Relaxed crystal structures

K2PbHgS4 (I-42m), relaxed in r2SCAN+rVV10:
{"group": "I-42m", "cell": {"a": 7.708, "c": 6.866}, "sites": [["Hg", "2a", 0, 0, 0], ["Pb", "2b", 0, 0, 0.5], ["K", "4c", 0, 0.5, 0], ["S", "8i", 0.1748, 0.1748, 0.2608]]}

KTlHg2S4 (I222), relaxed in r2SCAN+rVV10:
{"group": "I222", "cell": {"a": 7.774, "b": 6.774, "c": 8.245}, "sites": [["K", "2a", 0, 0, 0], ["Tl", "2c", 0, 0, 0.5], ["Hg", "4j", 0, 0.5, 0.3098], ["S", "8k", 0.1844, 0.2242, 0.3212]]}

K3Hg6Cd2VS12 (I222), relaxed in r2SCAN+rVV10:
{"group": "I222", "cell": {"a": 7.646, "b": 19.795, "c": 8.338}, "sites": [["K", "2a", 0, 0, 0], ["K", "4g", 0, 0.3279, 0], ["V", "2c", 0, 0, 0.5], ["Cd", "4h", 0.5, 0.8301, 0], ["Hg", "4j", 0, 0.5, 0.3131], ["Hg", "8k", 0.9738, 0.1645, 0.3087], ["S", "8k", 0.1622, 0.0655, 0.3515], ["S", "8k", 0.802, 0.263, 0.3177], ["S", "8k", 0.1904, 0.4079, 0.3313]]}

K2Na2TlHg2VS8 (P222), relaxed in r2SCAN+rVV10:
{"group": "P222", "cell": {"a": 7.222, "b": 6.882, "c": 8.337}, "sites": [["K", "1a", 0, 0, 0], ["K", "1h", 0.5, 0.5, 0.5], ["Tl", "1d", 0, 0, 0.5], ["V", "1e", 0.5, 0.5, 0], ["Hg", "2s", 0, 0.5, 0.2989], ["Na", "2r", 0.5, 0, 0.2279], ["S", "4u", 0.194, 0.2197, 0.3258], ["S", "4u", 0.681, 0.6803, 0.8574]]}

K2Na2TlHg2VS8 (P2), relaxed in r2SCAN+rVV10:
{"group": "P2", "cell": {"a": 6.783, "b": 8.165, "c": 7.247, "beta": 94.8}, "sites": [["K", "1a", 0, 0, 0], ["K", "1d", 0.5, 0.5078, 0.5], ["Na", "1b", 0, 0.3418, 0.5], ["Na", "1b", 0, 0.8924, 0.5], ["Tl", "1a", 0, 0.5072, 0], ["Hg", "1c", 0.5, 0.2962, 0], ["Hg", "1c", 0.5, 0.6967, 0], ["V", "1d", 0.5, 0.9958, 0.5], ["S", "2e", 0.2046, 0.6697, 0.7908], ["S", "2e", 0.2307, 0.3155, 0.1883], ["S", "2e", 0.2973, 0.136, 0.6552], ["S", "2e", 0.3243, 0.8434, 0.308]]}

K2Na2Hg3MoS8 (P2), relaxed in r2SCAN+rVV10:
{"group": "P2", "cell": {"a": 6.768, "b": 8.229, "c": 7.286, "beta": 96.1}, "sites": [["K", "1a", 0, 0, 0], ["K", "1d", 0.5, 0.5081, 0.5], ["Na", "1b", 0, 0.3752, 0.5], ["Na", "1b", 0, 0.876, 0.5], ["Hg", "1a", 0, 0.4997, 0], ["Hg", "1c", 0.5, 0.2995, 0], ["Hg", "1c", 0.5, 0.6783, 0], ["Mo", "1d", 0.5, 0.9996, 0.5], ["S", "2e", 0.2029, 0.663, 0.7889], ["S", "2e", 0.2384, 0.307, 0.1899], ["S", "2e", 0.2853, 0.1366, 0.6489], ["S", "2e", 0.3239, 0.8411, 0.3041]]}

K4Hg3MoS8 (P2), relaxed in r2SCAN+rVV10:
{"group": "P2", "cell": {"a": 7.13, "b": 8.191, "c": 7.427, "beta": 95.89}, "sites": [["K", "1a", 0, 0, 0], ["K", "1a", 0, 0.4775, 0], ["K", "1b", 0, 0.5881, 0.5], ["K", "1c", 0.5, 0.0932, 0], ["Hg", "1b", 0, 0.0878, 0.5], ["Hg", "1d", 0.5, 0.2686, 0.5], ["Hg", "1d", 0.5, 0.8914, 0.5], ["Mo", "1c", 0.5, 0.5908, 0], ["S", "2e", 0.2102, 0.2562, 0.3063], ["S", "2e", 0.242, 0.8993, 0.6771], ["S", "2e", 0.3037, 0.7354, 0.1458], ["S", "2e", 0.3386, 0.4324, 0.8028]]}

K7Tl3Hg9MoS20 (C2), relaxed in r2SCAN+rVV10:
{"group": "I2", "cell": {"a": 6.896, "b": 41.197, "c": 7.65, "beta": 92.03}, "sites": [["Mo", "2a", 0, 0.0015, 0], ["K", "2b", 0.5, 0.0842, 0], ["K", "2b", 0.5, 0.9717, 0], ["K", "2a", 0.5, 0.002, 0.5], ["S", "4c", 0.2136, 0.03, 0.8601], ["S", "4c", 0.1475, 0.9704, 0.1965], ["Hg", "2a", 0, 0.5987, 0], ["K", "2a", 0.5, 0.6014, 0.5], ["Hg", "2b", 0.5, 0.6349, 0], ["Hg", "2b", 0.5, 0.5594, 0], ["S", "4c", 0.2252, 0.6327, 0.807], ["S", "4c", 0.2318, 0.5611, 0.1799], ["Tl", "2a", 0, 0.2, 0], ["K", "2a", 0.5, 0.1971, 0.5], ["Hg", "2b", 0.5, 0.2396, 0], ["Hg", "2b", 0.5, 0.1659, 0], ["S", "4c", 0.2198, 0.236, 0.8156], ["S", "4c", 0.2313, 0.1645, 0.1843], ["Tl", "2a", 0, 0.3984, 0], ["K", "2a", 0.5, 0.4, 0.5], ["Hg", "2b", 0.5, 0.438, 0], ["Hg", "2b", 0.5, 0.3621, 0], ["S", "4c", 0.2123, 0.435, 0.8188], ["S", "4c", 0.2336, 0.3641, 0.1875], ["Tl", "2a", 0, 0.7993, 0], ["K", "2a", 0.5, 0.7998, 0.5], ["Hg", "2b", 0.5, 0.8371, 0], ["Hg", "2b", 0.5, 0.7616, 0], ["S", "4c", 0.2194, 0.8353, 0.8157], ["S", "4c", 0.2303, 0.7637, 0.1839]]}

K2Na2TlHg2VSe6S2 (P2), relaxed in r2SCAN+rVV10:
{"group": "P2", "cell": {"a": 6.988, "b": 8.288, "c": 7.608, "beta": 94.51}, "sites": [["K", "1a", 0, 0, 0], ["K", "1d", 0.5, 0.5091, 0.5], ["Na", "1b", 0, 0.36, 0.5], ["Na", "1b", 0, 0.9259, 0.5], ["Tl", "1a", 0, 0.5122, 0], ["Hg", "1c", 0.5, 0.304, 0], ["Hg", "1c", 0.5, 0.7041, 0], ["V", "1d", 0.5, 1.0123, 0.5], ["Se", "2e", 0.2037, 0.6783, 0.7859], ["Se", "2e", 0.2293, 0.3138, 0.1906], ["S", "2e", 0.3, 0.1514, 0.6431], ["Se", "2e", 0.322, 0.8499, 0.306]]}

K2Li2TlHg2VS8 (P222), relaxed in r2SCAN:
{"group": "P222", "cell": {"a": 6.55, "b": 7.134, "c": 8.737}, "sites": [["K", "1a", 0, 0, 0], ["K", "1h", 0.5, 0.5, 0.5], ["Li", "2r", 0.5, 0, 0.2935], ["Tl", "1e", 0.5, 0.5, 0], ["Hg", "2s", 0, 0.5, 0.2034], ["V", "1d", 0, 0, 0.5], ["S", "4u", 0.1956, 0.175, 0.6385], ["S", "4u", 0.2871, 0.2973, 0.1753]]}

K6Tl3Hg10VS20 (C2), relaxed in r2SCAN+rVV10:
{"group": "I2", "cell": {"a": 6.761, "b": 41.053, "c": 7.716, "beta": 90.43}, "sites": [["V", "2a", 0, 0, 0], ["K", "2b", 0.5, 0.0795, 0], ["Hg", "2b", 0.5, 0.9698, 0], ["K", "2a", 0.5, 0.002, 0.5], ["S", "4c", 0.1798, 0.0279, 0.8387], ["S", "4c", 0.204, 0.9687, 0.1644], ["Hg", "2a", 0, 0.599, 0], ["K", "2a", 0.5, 0.6007, 0.5], ["Hg", "2b", 0.5, 0.6348, 0], ["Hg", "2b", 0.5, 0.559, 0], ["S", "4c", 0.2286, 0.6328, 0.8052], ["S", "4c", 0.2245, 0.561, 0.1809], ["Tl", "2a", 0, 0.1996, 0], ["K", "2a", 0.5, 0.1968, 0.5], ["Hg", "2b", 0.5, 0.2392, 0], ["Hg", "2b", 0.5, 0.1646, 0], ["S", "4c", 0.2223, 0.2362, 0.8145], ["S", "4c", 0.2263, 0.1644, 0.1869], ["Tl", "2a", 0, 0.4012, 0], ["K", "2a", 0.5, 0.4004, 0.5], ["Hg", "2b", 0.5, 0.4408, 0], ["Hg", "2b", 0.5, 0.3637, 0], ["S", "4c", 0.2206, 0.438, 0.8167], ["S", "4c", 0.2268, 0.3663, 0.1878], ["Tl", "2a", 0, 0.7999, 0], ["K", "2a", 0.5, 0.8004, 0.5], ["Hg", "2b", 0.5, 0.8383, 0], ["Hg", "2b", 0.5, 0.762, 0], ["S", "4c", 0.2222, 0.8364, 0.8144], ["S", "4c", 0.2257, 0.7647, 0.1865]]}

K6Tl3Hg10VS20 (C2), relaxed in r2SCAN:
{"group": "I2", "cell": {"a": 6.783, "b": 42.237, "c": 7.823, "beta": 90.55}, "sites": [["V", "2a", 0, -0.0004, 0], ["K", "2b", 0.5, 0.0761, 0], ["Hg", "2b", 0.5, 0.9696, 0], ["K", "2a", 0.5, 0.0027, 0.5], ["S", "4c", 0.1746, 0.0269, 0.839], ["S", "4c", 0.2051, 0.969, 0.1608], ["Hg", "2a", 0, 0.5995, 0], ["K", "2a", 0.5, 0.6026, 0.5], ["Hg", "2b", 0.5, 0.6346, 0], ["Hg", "2b", 0.5, 0.5601, 0], ["S", "4c", 0.2283, 0.6326, 0.8086], ["S", "4c", 0.2245, 0.562, 0.1771], ["Tl", "2a", 0, 0.2, 0], ["K", "2a", 0.5, 0.1966, 0.5], ["Hg", "2b", 0.5, 0.2383, 0], ["Hg", "2b", 0.5, 0.1643, 0], ["S", "4c", 0.2216, 0.2359, 0.8185], ["S", "4c", 0.2263, 0.165, 0.1828], ["Tl", "2a", 0, 0.4015, 0], ["K", "2a", 0.5, 0.4003, 0.5], ["Hg", "2b", 0.5, 0.4403, 0], ["Hg", "2b", 0.5, 0.3645, 0], ["S", "4c", 0.2197, 0.438, 0.8212], ["S", "4c", 0.2266, 0.3669, 0.1833], ["Tl", "2a", 0, 0.8001, 0], ["K", "2a", 0.5, 0.8003, 0.5], ["Hg", "2b", 0.5, 0.838, 0], ["Hg", "2b", 0.5, 0.7629, 0], ["S", "4c", 0.2213, 0.8363, 0.8187], ["S", "4c", 0.2259, 0.7654, 0.1825]]}

K4Tl2PbHg8CdS16 (F222), relaxed in r2SCAN:
{"group": "F222", "cell": {"a": 15.742, "b": 13.543, "c": 16.98}, "sites": [["Pb", "4a", 0, 0, 0], ["Cd", "4b", 0, 0, 0.5], ["Tl", "4c", 0.25, 0.25, 0.25], ["Tl", "4d", 0.25, 0.25, 0.75], ["K", "8g", 0, 0, 0.2581], ["K", "8h", 0.25, 0.25, 0.0044], ["Hg", "16k", 0.9959, 0.2514, 0.9068], ["Hg", "16k", 0.2575, 0.0015, 0.1566], ["S", "16k", 0.0881, 0.1117, 0.9124], ["S", "16k", 0.0926, 0.111, 0.4131], ["S", "16k", 0.339, 0.3656, 0.163], ["S", "16k", 0.3425, 0.3583, 0.661]]}

Rb4Tl2PbHg8CdS16 (F222), relaxed in r2SCAN:
{"group": "F222", "cell": {"a": 15.95, "b": 13.495, "c": 17.536}, "sites": [["Pb", "4a", 0, 0, 0], ["Cd", "4b", 0, 0, 0.5], ["Tl", "4c", 0.25, 0.25, 0.25], ["Tl", "4d", 0.25, 0.25, 0.75], ["Rb", "8g", 0, 0, 0.2555], ["Rb", "8h", 0.25, 0.25, 0.0034], ["Hg", "16k", 0.9957, 0.2519, 0.9091], ["Hg", "16k", 0.2582, 0.0015, 0.1587], ["S", "16k", 0.0867, 0.1118, 0.9149], ["S", "16k", 0.0914, 0.1101, 0.4144], ["S", "16k", 0.3372, 0.3655, 0.1649], ["S", "16k", 0.3416, 0.3576, 0.6632]]}

Cs4Tl2PbHg8CdS16 (F222), relaxed in r2SCAN:
{"group": "F222", "cell": {"a": 16.412, "b": 13.423, "c": 18.315}, "sites": [["Pb", "4a", 0, 0, 0], ["Cd", "4b", 0, 0, 0.5], ["Tl", "4c", 0.25, 0.25, 0.25], ["Tl", "4d", 0.25, 0.25, 0.75], ["Cs", "8g", 0, 0, 0.2536], ["Cs", "8h", 0.25, 0.25, 0.0028], ["Hg", "16k", 0.9959, 0.2524, 0.912], ["Hg", "16k", 0.2579, 0.0009, 0.1616], ["S", "16k", 0.084, 0.1116, 0.9178], ["S", "16k", 0.0884, 0.1091, 0.4159], ["S", "16k", 0.3339, 0.365, 0.1668], ["S", "16k", 0.3392, 0.3569, 0.6658]]}

Rb4Tl2PbHg8CdS16 (F222), relaxed in r2SCAN+rVV10:
{"group": "F222", "cell": {"a": 15.709, "b": 13.47, "c": 17.029}, "sites": [["Pb", "4a", 0, 0, 0], ["Cd", "4b", 0, 0, 0.5], ["Tl", "4c", 0.25, 0.25, 0.25], ["Tl", "4d", 0.25, 0.25, 0.75], ["Rb", "8g", 0, 0, 0.255], ["Rb", "8h", 0.25, 0.25, 0.0026], ["Hg", "16k", 0.9958, 0.2517, 0.9073], ["Hg", "16k", 0.2583, 0.0017, 0.1572], ["S", "16k", 0.0888, 0.1118, 0.9133], ["S", "16k", 0.0934, 0.1105, 0.414], ["S", "16k", 0.3396, 0.3657, 0.1639], ["S", "16k", 0.3436, 0.3579, 0.6622]]}

Rb4Tl2PbHg8CdS16 (P1), relaxed in r2SCAN+rVV10:
{"group": "P1", "cell": {"a": 11.174, "b": 12.438, "c": 10.251, "alpha": 56.35, "beta": 64.83, "gamma": 52.48}, "sites": [["Pb", "1a", -0.0088, 0.0735, 0.1054], ["Cd", "1a", 0.4796, 0.4932, 0.5009], ["Tl", "1a", 0.2577, 0.2503, 0.2465], ["Tl", "1a", 0.7517, 0.7515, 0.7448], ["Rb", "1a", 0.2437, 0.268, 0.7312], ["Rb", "1a", 0.7305, 0.7036, 0.2723], ["Rb", "1a", 0.0174, -0.0091, 0.5291], ["Rb", "1a", 0.4943, 0.5097, -0.0275], ["Hg", "1a", 0.1529, 0.6691, 0.2414], ["Hg", "1a", 0.6524, 0.1429, 0.8739], ["Hg", "1a", 0.3486, 0.8289, 0.1851], ["Hg", "1a", 0.8367, 0.3228, 0.6581], ["Hg", "1a", 0.9018, 0.4136, 0.1119], ["Hg", "1a", 0.4089, 0.9168, 0.5883], ["Hg", "1a", 0.1051, 0.579, 0.8708], ["Hg", "1a", 0.5834, 0.1135, 0.4216], ["S", "1a", 0.901, 0.8825, 0.1593], ["S", "1a", 0.8873, 0.9107, 0.9441], ["S", "1a", 0.2544, 0.9168, 0.9586], ["S", "1a", 0.8738, 0.324, 0.8655], ["S", "1a", 0.428, 0.3719, 0.8006], ["S", "1a", 0.3754, 0.4577, 0.3566], ["S", "1a", 0.7728, 0.3523, 0.4461], ["S", "1a", 0.3848, 0.7621, 0.4328], ["S", "1a", 0.1827, 0.1461, 0.5445], ["S", "1a", 0.1452, 0.1969, 0.1304], ["S", "1a", 0.5418, 0.1503, 0.1906], ["S", "1a", 0.1126, 0.5325, 0.124], ["S", "1a", 0.6709, 0.6374, 0.0401], ["S", "1a", 0.6444, 0.6996, 0.6245], ["S", "1a", 0.0344, 0.6583, 0.6346], ["S", "1a", 0.6444, 0.0297, 0.6647]]}
